Relaxed surfaces of Zn2IrCo3S8 (P4332)

Miller indices refer to the conventional cell with roughly a = 9.7 Å. A slab's termination, or an adsorbate's site, needn't be the most stable one. Unless it was free, the lattice is the bulk crystal's, which may come from another functional.

A (100) slab (24 Co, 8 Ir, 64 S and 16 Zn atoms), relaxed in r2SCAN:
112
Lattice="9.6871 0 0 0 9.6871 0 0 0 33.6742" pbc="T T F"
S 1.118 3.834 8.231
Zn 9.656 9.599 8.156
S 3.808 0.99 8.325
S 8.726 5.979 8.255
S 1.54 8.185 8.281
S 5.89 8.646 8.31
S 8.171 1.388 8.528
S 6.086 3.455 8.521
Ir 8.478 3.686 8.485
Co 1.283 6.001 8.504
S 3.557 6.166 8.486
Co 3.73 8.451 8.544
Co 5.974 1.174 8.588
Zn 2.455 2.443 9.497
Zn 7.239 7.223 9.517
S 1.411 6.127 10.64
S 6.164 1.366 10.719
S 8.247 3.469 10.704
S 3.56 8.248 10.671
Co 8.399 1.232 10.843
Co 6.017 3.582 10.816
Co 3.64 6.014 10.773
Ir 1.237 8.449 10.775
S 1.02 1.142 10.909
S 3.766 3.758 10.919
S 5.897 5.855 10.868
S 8.544 8.63 10.954
Zn 9.676 4.852 11.979
Zn 4.827 9.673 12.025
S 3.716 5.891 13.035
S 8.6 1.09 13.076
S 5.861 3.712 13.074
S 1.051 8.674 13.09
Co 1.165 1.25 13.19
Co 3.588 3.63 13.166
Ir 6.062 6.057 13.212
Co 8.483 8.521 13.237
S 3.434 1.371 13.281
S 1.33 3.506 13.322
S 8.405 6.247 13.362
S 6.22 8.401 13.403
Zn 7.253 2.433 14.438
Zn 2.436 7.272 14.403
S 3.471 3.556 15.44
S 1.283 1.401 15.457
S 8.36 8.355 15.496
Ir 3.63 1.209 15.625
Co 1.209 3.675 15.578
Co 8.522 6.099 15.625
S 6.254 6.216 15.562
S 8.637 3.829 15.701
S 1.089 5.933 15.745
Co 6.102 8.476 15.67
S 5.977 1.05 15.824
S 3.828 8.551 15.783
Zn 0.01 0.011 16.846
Zn 4.854 4.833 16.828
S 1.134 3.793 17.85
S 8.672 5.98 17.892
S 5.932 8.598 17.929
S 3.793 1.015 17.973
Ir 8.474 3.635 18.049
Co 1.258 6.054 18.004
Co 3.679 8.432 18.049
Co 6.052 1.169 18.096
S 1.41 8.315 18.112
S 8.314 1.287 18.234
S 6.127 3.442 18.217
S 3.516 6.176 18.178
Zn 2.409 2.411 19.236
Zn 7.279 7.258 19.271
S 1.377 6.13 20.271
S 3.561 8.284 20.312
S 6.174 1.338 20.352
S 8.278 3.473 20.393
Co 3.64 6.009 20.437
Co 8.432 1.213 20.508
Co 6.009 3.594 20.484
Ir 1.218 8.473 20.462
S 1.017 1.131 20.601
S 3.757 3.754 20.598
S 5.894 5.857 20.584
S 8.56 8.64 20.639
Zn 9.67 4.857 21.65
Zn 4.833 9.679 21.695
S 3.701 5.9 22.72
S 8.609 1.085 22.755
Co 3.555 3.611 22.831
S 5.864 3.702 22.766
S 1.054 8.676 22.806
Co 1.173 1.261 22.858
Ir 6.081 6.082 22.899
Co 8.484 8.517 22.901
S 3.403 1.375 22.97
S 1.32 3.478 22.955
S 8.403 6.282 23.003
S 6.255 8.403 23.035
Zn 7.299 2.401 24.177
Zn 2.395 7.307 24.157
S 3.328 3.456 25.147
Co 1.13 3.67 25.086
Co 8.574 6.079 25.13
Ir 3.635 1.158 25.189
S 1.243 1.388 25.153
S 8.4 8.365 25.188
Co 6.126 8.53 25.171
S 8.651 3.854 25.349
S 5.962 1.009 25.443
S 1.047 5.885 25.364
S 6.383 6.346 25.393
S 3.882 8.552 25.419
Zn 4.812 4.932 25.518

A (100) slab (24 Co, 8 Ir, 64 S and 16 Zn atoms), relaxed in r2SCAN with the first 56 atoms held:
112
Lattice="9.6871 0 0 0 9.6871 0 0 0 32.688" pbc="T T F"
Zn 9.677 4.854 12.004
Zn 4.834 9.677 12.024
S 3.708 5.895 13.03
S 8.599 1.088 13.102
S 5.86 3.708 13.065
S 1.052 8.671 13.149
Co 1.168 1.254 13.224
Co 3.589 3.633 13.181
Ir 6.054 6.054 13.224
S 3.438 1.37 13.299
S 1.333 3.51 13.347
Co 8.476 8.52 13.268
S 8.401 6.249 13.383
S 6.214 8.401 13.419
Zn 7.255 2.432 14.445
Zn 2.432 7.275 14.425
S 1.286 1.406 15.487
S 3.474 3.558 15.451
S 8.354 8.354 15.524
Ir 3.633 1.211 15.646
Co 1.211 3.676 15.603
Co 8.52 6.098 15.646
S 6.249 6.214 15.571
S 8.635 3.827 15.721
Co 6.098 8.476 15.69
S 5.979 1.052 15.841
S 1.088 5.932 15.769
S 3.827 8.551 15.805
Zn 4.854 4.834 16.847
Zn 0.01 0.01 16.867
S 1.136 3.792 17.873
S 8.671 5.979 17.909
S 5.932 8.599 17.945
S 3.792 1.016 17.993
Co 1.254 6.054 18.025
Co 6.054 1.168 18.111
Ir 8.476 3.633 18.068
S 1.406 8.317 18.143
Co 3.676 8.433 18.068
S 6.129 3.438 18.227
S 3.51 6.177 18.191
S 8.317 1.286 18.263
Zn 2.412 2.412 19.269
Zn 7.275 7.255 19.289
S 1.37 6.129 20.295
S 3.558 8.281 20.331
S 6.177 1.333 20.367
S 8.281 3.474 20.415
Co 3.633 6.011 20.446
Co 8.433 1.211 20.533
Co 6.011 3.589 20.49
Ir 1.211 8.476 20.49
S 1.016 1.136 20.649
S 3.755 3.755 20.612
S 5.895 5.86 20.565
S 8.551 8.635 20.684
Zn 0.863 0.86 8.032
S 6.225 3.284 8.101
S 1.119 3.761 8.197
S 3.397 6.303 8.231
S 3.745 0.998 8.27
S 8.708 5.957 8.254
S 5.857 8.644 8.31
S 1.417 8.357 8.396
S 8.348 1.286 8.54
Ir 8.497 3.654 8.502
Co 1.198 6.034 8.498
Co 3.677 8.484 8.547
Co 5.991 1.115 8.575
Zn 4.822 4.773 8.794
Zn 7.316 7.318 9.5
Zn 2.423 2.401 9.564
S 1.374 6.15 10.644
S 6.2 1.337 10.705
S 8.268 3.446 10.714
S 3.54 8.274 10.687
Co 6.066 3.542 10.842
S 5.935 5.893 10.828
Co 3.598 6.051 10.782
Ir 1.225 8.473 10.817
Co 8.433 1.22 10.855
S 3.748 3.738 10.896
S 1.026 1.14 10.975
S 8.556 8.642 10.993
Zn 9.672 4.855 21.676
Zn 4.836 9.674 21.717
S 3.714 5.898 22.721
S 8.592 1.096 22.799
Co 3.563 3.62 22.846
S 5.867 3.709 22.762
S 1.064 8.661 22.845
Co 1.174 1.271 22.903
Ir 6.077 6.075 22.9
Co 8.478 8.515 22.95
S 3.411 1.395 22.966
S 1.348 3.493 22.971
S 8.395 6.273 23.012
S 6.239 8.389 23.061
Zn 7.252 2.451 24.235
Zn 2.443 7.258 24.211
S 3.43 3.552 25.138
Co 1.167 3.665 25.06
Co 8.545 6.093 25.113
Ir 3.615 1.181 25.155
S 1.266 1.406 25.195
S 8.355 8.327 25.219
Co 6.123 8.486 25.178
S 6.276 6.241 25.286
S 8.657 3.865 25.375
S 1.042 5.866 25.393
S 5.936 1.013 25.467
S 3.876 8.566 25.455

A (100) slab (24 Co, 8 Ir, 64 S and 16 Zn atoms), relaxed in r2SCAN with the first 56 atoms held:
112
Lattice="9.6871 0 0 0 9.6871 0 0 0 32.688" pbc="T T F"
Zn 9.677 4.854 12.004
Zn 4.834 9.677 12.024
S 3.708 5.895 13.03
S 8.599 1.088 13.102
S 5.86 3.708 13.065
S 1.052 8.671 13.149
Co 1.168 1.254 13.224
Co 3.589 3.633 13.181
Ir 6.054 6.054 13.224
S 3.438 1.37 13.299
S 1.333 3.51 13.347
Co 8.476 8.52 13.268
S 8.401 6.249 13.383
S 6.214 8.401 13.419
Zn 7.255 2.432 14.445
Zn 2.432 7.275 14.425
S 1.286 1.406 15.487
S 3.474 3.558 15.451
S 8.354 8.354 15.524
Ir 3.633 1.211 15.646
Co 1.211 3.676 15.603
Co 8.52 6.098 15.646
S 6.249 6.214 15.571
S 8.635 3.827 15.721
Co 6.098 8.476 15.69
S 5.979 1.052 15.841
S 1.088 5.932 15.769
S 3.827 8.551 15.805
Zn 4.854 4.834 16.847
Zn 0.01 0.01 16.867
S 1.136 3.792 17.873
S 8.671 5.979 17.909
S 5.932 8.599 17.945
S 3.792 1.016 17.993
Co 1.254 6.054 18.025
Co 6.054 1.168 18.111
Ir 8.476 3.633 18.068
S 1.406 8.317 18.143
Co 3.676 8.433 18.068
S 6.129 3.438 18.227
S 3.51 6.177 18.191
S 8.317 1.286 18.263
Zn 2.412 2.412 19.269
Zn 7.275 7.255 19.289
S 1.37 6.129 20.295
S 3.558 8.281 20.331
S 6.177 1.333 20.367
S 8.281 3.474 20.415
Co 3.633 6.011 20.446
Co 8.433 1.211 20.533
Co 6.011 3.589 20.49
Ir 1.211 8.476 20.49
S 1.016 1.136 20.649
S 3.755 3.755 20.612
S 5.895 5.86 20.565
S 8.551 8.635 20.684
Zn 0.854 0.846 8.04
S 6.224 3.276 7.999
S 1.108 3.763 8.21
S 3.738 0.994 8.269
S 8.702 5.957 8.251
S 3.405 6.289 8.27
S 5.856 8.645 8.309
S 1.419 8.35 8.395
S 8.344 1.287 8.54
Ir 8.483 3.652 8.494
Co 1.196 6.027 8.5
Co 3.677 8.48 8.547
Co 5.989 1.12 8.558
Zn 4.845 4.745 8.784
Zn 7.313 7.319 9.501
Zn 2.421 2.402 9.567
S 1.373 6.15 10.646
S 6.194 1.343 10.693
S 8.265 3.449 10.707
S 3.538 8.274 10.689
Co 6.071 3.546 10.846
S 5.933 5.895 10.827
Co 3.599 6.051 10.778
Ir 1.223 8.471 10.817
Co 8.431 1.22 10.851
S 3.751 3.738 10.891
S 1.023 1.139 10.974
S 8.554 8.642 10.993
Zn 9.672 4.856 21.679
Zn 4.836 9.673 21.713
S 3.712 5.9 22.724
S 8.597 1.095 22.797
S 5.868 3.709 22.763
S 1.061 8.665 22.844
Co 1.176 1.273 22.898
Co 3.566 3.622 22.85
Ir 6.074 6.074 22.902
Co 8.476 8.515 22.947
S 3.412 1.394 22.962
S 1.348 3.494 22.974
S 8.392 6.273 23.016
S 6.241 8.39 23.056
Zn 7.267 2.452 24.231
Zn 2.43 7.264 24.212
S 3.435 3.563 25.148
Co 1.177 3.675 25.067
Co 8.53 6.084 25.12
Ir 3.634 1.198 25.152
S 1.278 1.418 25.188
S 8.346 8.321 25.218
Co 6.114 8.482 25.174
S 6.268 6.235 25.289
S 8.663 3.861 25.38
S 1.036 5.875 25.394
S 3.874 8.578 25.44
S 5.947 1.011 25.458

A (110) slab (24 Co, 8 Ir, 64 S and 16 Zn atoms), relaxed in r2SCAN with the first 54 atoms held:
112
Lattice="9.6871 0 0 0 13.6996 0 0 0 26.5652" pbc="T T F"
S 3.792 6.765 10.568
S 3.474 10.359 10.568
Ir 6.054 0 10.758
Ir 1.211 3.425 10.758
Co 6.054 6.789 10.758
Co 1.211 10.336 10.758
S 8.317 6.765 10.949
S 8.635 10.359 10.949
S 8.401 0.025 11.008
S 8.551 3.4 11.008
S 6.129 8.312 12.445
S 1.136 8.812 12.445
Zn 2.432 0.014 12.471
Co 8.476 1.712 12.532
Zn 4.834 3.411 12.471
S 1.016 4.972 12.53
Co 8.433 5.107 12.501
S 6.177 5.311 12.471
Zn 2.412 6.85 12.457
Ir 8.476 8.562 12.471
Zn 4.854 10.275 12.457
S 1.088 11.814 12.471
Co 8.52 12.018 12.501
S 6.249 12.153 12.53
S 6.214 1.522 12.555
S 1.052 1.903 12.555
S 8.354 0 14.01
S 8.599 3.425 14.01
S 8.281 6.79 14.018
S 8.671 10.334 14.018
Co 1.168 3.456 14.214
Co 6.011 6.819 14.153
Co 1.254 10.305 14.153
Co 6.098 13.669 14.214
S 3.438 3.484 14.349
S 3.827 13.64 14.349
S 3.755 6.85 14.357
S 3.51 10.275 14.357
S 5.86 5.303 15.836
S 5.895 8.372 15.811
Co 3.633 8.562 15.834
S 1.37 8.753 15.811
S 1.406 11.822 15.836
Zn 0.01 0 15.91
S 5.979 1.462 15.921
Ir 3.633 1.712 15.896
S 1.286 1.963 15.921
Zn 7.255 3.425 15.91
S 1.333 4.964 15.896
Co 3.589 5.168 15.865
Zn 9.677 6.864 15.896
Zn 7.275 10.261 15.896
Co 3.676 11.956 15.865
S 5.932 12.16 15.896
S 8.722 4.026 7.189
S 8.288 6.212 7.184
S 8.665 10.912 7.184
S 8.231 13.099 7.189
S 3.881 -0.001 7.456
S 3.384 3.426 7.456
S 3.942 6.771 7.464
S 3.323 10.353 7.464
Co 1.199 3.627 7.566
Co 6.138 6.615 7.613
Co 1.127 10.51 7.613
Co 6.066 13.497 7.566
S 5.921 1.513 8.93
S 1.344 1.912 8.93
Zn 9.579 0.043 8.985
Co 3.633 1.712 8.957
Zn 7.373 3.382 8.985
Co 3.677 5.095 9.041
Zn 9.61 6.874 8.996
S 5.997 8.294 9.024
Ir 3.633 8.562 9.023
S 1.268 8.83 9.024
Zn 7.343 10.25 8.996
Co 3.588 12.029 9.041
S 1.458 5.076 9.09
S 5.808 12.048 9.09
S 5.881 5.196 9.15
S 1.385 11.928 9.15
S 3.713 0.048 10.51
S 3.553 3.377 10.51
S 3.725 6.874 17.342
S 3.54 10.25 17.342
S 3.464 3.515 17.409
S 3.801 13.61 17.409
Co 1.19 3.482 17.637
Ir 6.09 6.849 17.635
Ir 1.175 10.276 17.635
Co 6.075 13.643 17.637
S 8.682 3.486 17.802
S 8.271 13.638 17.802
S 8.38 6.861 17.86
S 8.573 10.263 17.86
Zn 5.267 3.436 18.774
Zn 1.975 6.863 18.772
Zn 5.29 10.262 18.772
Zn 1.998 13.688 18.774
Ir 8.476 1.712 19.111
Co 8.519 5.123 19.09
Co 8.476 8.562 19.129
Co 8.433 12.001 19.09
S 6.17 1.485 19.314
S 1.095 1.94 19.314
S 1.001 4.967 19.359
S 6.339 5.267 19.408
S 6.3 8.405 19.43
S 0.965 8.719 19.43
S 0.926 11.857 19.408
S 6.264 12.157 19.359

A (111) slab (24 Co, 8 Ir, 64 S and 16 Zn atoms), relaxed in r2SCAN with the first 44 atoms held:
112
Lattice="13.6996 0 0 6.8498 11.8642 0 0 0 25.5057" pbc="T T F"
S 0 0 11.142
S 17.04 5.912 11.107
S 10.3 6.015 11.107
S 13.759 11.801 11.107
S 13.674 6.138 11.194
S 12.178 8.817 11.194
S 15.247 8.773 11.194
S 10.275 0.2 11.284
S 3.365 0.255 11.332
S 8.728 2.773 11.291
S 11.796 2.787 11.332
S 1.886 2.866 11.284
S 4.887 2.919 11.291
S 6.935 6.172 11.291
S 5.388 8.822 11.332
S 8.389 8.798 11.284
Zn 6.85 3.955 12.036
Zn 13.685 3.963 12.059
Zn 10.289 9.895 12.059
Zn 17.124 9.871 12.059
Co 10.244 1.924 12.753
Co 3.394 2.03 12.753
Co 6.911 7.909 12.753
Ir 13.7 7.909 12.753
Zn 10.289 5.924 13.446
Zn 17.124 5.948 13.446
Zn 13.685 11.856 13.446
Zn 0 0 13.469
S 11.737 1.035 14.215
S 8.736 1.089 14.222
S 1.878 1.182 14.215
S 4.947 1.167 14.174
S 10.215 3.7 14.174
S 3.425 3.755 14.222
S 5.388 6.997 14.174
S 8.389 7.021 14.222
S 6.935 9.647 14.215
S 12.178 7.002 14.312
S 15.247 7.045 14.312
S 13.674 9.681 14.312
S 6.85 3.955 14.363
S 13.759 4.018 14.399
S 10.3 9.804 14.399
S 17.04 9.907 14.399
Ir 0 0 7.371
Zn 13.736 4.047 8.505
Zn 10.337 9.81 8.505
Zn 17.027 9.872 8.505
S 11.826 5.087 8.591
S 15.652 5.059 8.597
S 10.255 7.644 8.597
S 17.081 7.698 8.591
S 12.193 10.943 8.591
S 15.192 11.025 8.597
S 6.942 1.763 8.652
S 13.675 1.756 8.745
Zn 6.85 3.955 8.74
S 4.906 4.971 8.652
S 8.702 5.13 8.652
S 13.7 7.909 8.724
S 8.383 11.008 8.745
S 19.041 10.965 8.745
S 10.296 1.882 8.78
S 3.331 2.006 8.78
S 6.922 7.976 8.78
Ir 5.14 0.983 9.939
Ir 10.279 3.96 9.939
Ir 5.131 6.922 9.939
Co 15.378 6.917 9.888
Co 12 6.952 9.888
Co 13.72 9.86 9.888
Co 8.594 0.939 9.966
Co 1.695 1.019 10.021
Co 11.97 0.959 10.021
Co 3.366 3.952 9.966
Co 8.59 6.973 9.966
Co 6.884 9.887 10.021
Co 10.206 0.024 15.54
Co 8.531 2.942 15.509
Co 1.768 3.014 15.54
Co 5.132 3.005 15.509
Co 6.886 5.917 15.509
Co 8.576 8.826 15.54
Ir 3.427 0.022 15.556
Ir 11.967 2.957 15.556
Co 13.731 5.977 15.582
Co 12.011 8.848 15.582
Ir 5.156 8.885 15.556
Co 15.357 8.903 15.582
S 10.172 1.949 16.729
S 3.452 2.08 16.729
S 6.925 7.835 16.729
S 6.818 2.223 16.814
S 5.366 4.848 16.814
S 8.365 4.793 16.814
S 13.7 7.909 16.761
S 13.787 2.196 16.888
S 12.228 4.89 16.899
S 15.24 4.861 16.858
S 10.289 8.099 16.858
S 17.05 8.144 16.899
S 8.708 10.69 16.888
S 11.821 10.694 16.899
S 15.569 10.768 16.858
S 18.604 10.842 16.888
Zn 6.826 0.084 17.096
Zn 3.51 5.911 17.096
Zn 10.214 5.869 17.096
Zn 0 0 17.231
Co 13.753 3.972 18.067
Co 10.263 9.832 18.067
Co 17.082 9.924 18.067

A (210) slab (36 Co, 12 Ir, 96 S and 24 Zn atoms), relaxed in r2SCAN:
168
Lattice="9.6871 0 0 0 21.661 0 0 0 27.3255" pbc="T T F"
S 3.299 2.701 7.517
S 5.746 7.904 7.468
S 8.226 13.573 7.55
S 0.973 18.726 7.638
S 6.384 19.246 7.569
S 1.749 8.082 7.823
S 3.936 13.422 7.821
S 8.696 2.768 7.889
Co 1.262 2.67 7.995
Co 6.196 13.407 7.989
Zn 5.063 17.652 8.019
Co 8.5 18.898 8.001
Co 3.73 7.688 8.318
S 3.732 5.584 8.421
Zn 6.914 9.46 8.586
S 8.645 16.836 8.574
Zn 2.045 20.397 8.619
S 6.157 0.412 8.689
S 1.522 11.285 8.679
Ir 8.437 0.633 8.882
S 1.069 0.768 8.928
Ir 5.96 6.029 8.866
Co 3.701 11.446 8.92
S 5.906 11.505 8.905
Co 1.102 16.859 8.923
S 8.344 5.915 9.001
S 3.373 16.709 8.966
Zn 4.749 2.174 9.197
Zn 9.663 12.933 9.191
S 3.629 9.365 9.727
S 8.264 20.128 9.731
Ir 1.293 9.213 9.787
Co 6.038 20.088 9.772
S 1.023 3.644 9.884
Co 8.488 3.839 9.932
S 5.98 14.371 9.885
Ir 3.657 14.588 9.918
S 1.266 14.841 9.947
S 6.217 3.948 9.953
S 3.754 19.992 10.021
S 8.602 9.087 10.058
Zn 2.479 5.418 10.368
Zn 7.338 16.264 10.386
S 8.669 1.766 10.838
S 3.815 12.464 10.821
S 1.32 17.714 10.932
Co 3.561 17.901 10.938
S 5.869 18.042 10.895
Co 1.225 1.679 10.989
S 6.23 6.822 10.978
Co 8.465 7.008 10.997
Co 6.062 12.386 10.989
S 3.486 1.584 11.125
S 1.083 7.185 11.054
S 8.327 12.309 11.099
Zn 9.657 19.534 11.537
Zn 4.84 8.677 11.569
S 8.336 4.944 11.878
S 3.453 15.849 11.899
S 5.889 20.967 11.866
S 1.024 10.112 12.001
Co 8.455 10.248 12.04
Co 3.624 21.147 11.979
Co 6.092 4.849 12.057
S 6.212 10.445 12.131
Co 1.204 15.772 12.059
S 1.364 21.333 12.055
S 3.822 4.765 12.18
S 8.637 15.72 12.242
Zn 7.25 1.058 12.578
Zn 2.392 11.891 12.594
S 8.615 8.179 12.944
S 3.703 19.055 12.878
S 6.142 13.307 13.05
S 1.4 2.577 13.055
Co 3.67 2.689 13.09
Co 1.191 8.143 13.122
Ir 8.484 13.534 13.115
Ir 6.05 18.957 13.085
S 5.925 2.875 13.17
S 1.138 13.78 13.173
S 3.456 8.125 13.321
S 8.393 18.899 13.369
Zn 9.684 4.341 13.672
Zn 4.841 15.154 13.654
S 3.55 0.596 13.957
S 8.299 11.37 14.004
Ir 1.207 0.538 14.24
S 5.981 5.715 14.152
Ir 3.64 5.961 14.21
Co 6.034 11.352 14.203
S 1.081 16.62 14.156
Co 8.514 16.806 14.236
S 1.298 6.187 14.276
S 6.244 16.918 14.271
S 8.547 0.44 14.448
S 3.772 11.316 14.382
Zn 7.236 7.604 14.731
Zn 2.407 18.437 14.747
S 3.794 3.774 15.084
S 8.666 14.73 15.145
S 1.368 9.05 15.195
Co 6.047 3.723 15.267
Co 3.612 9.247 15.286
S 5.867 9.383 15.324
Co 1.248 14.646 15.269
S 6.207 19.823 15.271
Co 8.468 20.009 15.346
S 8.296 3.646 15.426
S 3.492 14.551 15.448
S 1.045 20.189 15.459
Zn 9.683 10.818 15.757
Zn 4.813 21.622 15.789
S 3.483 7.186 16.227
S 8.329 17.91 16.201
Co 1.218 7.109 16.337
S 5.927 12.31 16.272
Co 3.622 12.487 16.329
S 1.386 12.673 16.348
Co 6.068 17.816 16.336
S 1.025 1.453 16.431
Co 8.405 1.594 16.387
S 6.163 1.781 16.394
S 8.659 7.031 16.504
S 3.825 17.729 16.487
Zn 2.495 3.231 16.939
Zn 7.323 14.077 16.957
S 3.759 10.408 17.267
S 8.598 21.164 17.304
S 6.11 4.654 17.379
Ir 8.5 4.907 17.408
S 1.137 5.124 17.44
S 1.374 15.547 17.373
Co 3.645 15.656 17.393
S 5.867 15.85 17.442
Ir 6.137 10.282 17.538
S 8.473 10.13 17.599
S 3.42 21.028 17.595
Co 1.194 21.068 17.554
Zn 4.819 6.562 18.134
Zn 9.592 17.321 18.129
S 3.501 13.58 18.325
Co 5.945 2.636 18.402
S 8.217 2.786 18.36
S 1.062 7.99 18.421
Co 8.545 8.049 18.405
S 5.913 18.727 18.397
Ir 3.593 18.862 18.443
Ir 1.117 13.466 18.46
S 6.366 8.21 18.646
S 1.313 19.083 18.637
Zn 2.07 10.035 18.74
Zn 6.888 20.759 18.707
S 3.801 2.659 18.752
S 8.575 13.911 18.904
Co 8.573 11.807 19.007
Co 3.657 0.597 19.324
Zn 0.22 1.842 19.307
Co 1.352 6.087 19.336
Co 6.105 16.825 19.33
S 3.852 16.727 19.436
S 8.78 6.073 19.505
S 6.593 11.413 19.502
S 5.816 0.768 19.688
S 1.54 0.249 19.756
S 3.383 5.922 19.775
S 8.142 16.794 19.809
S 0.902 11.591 19.857
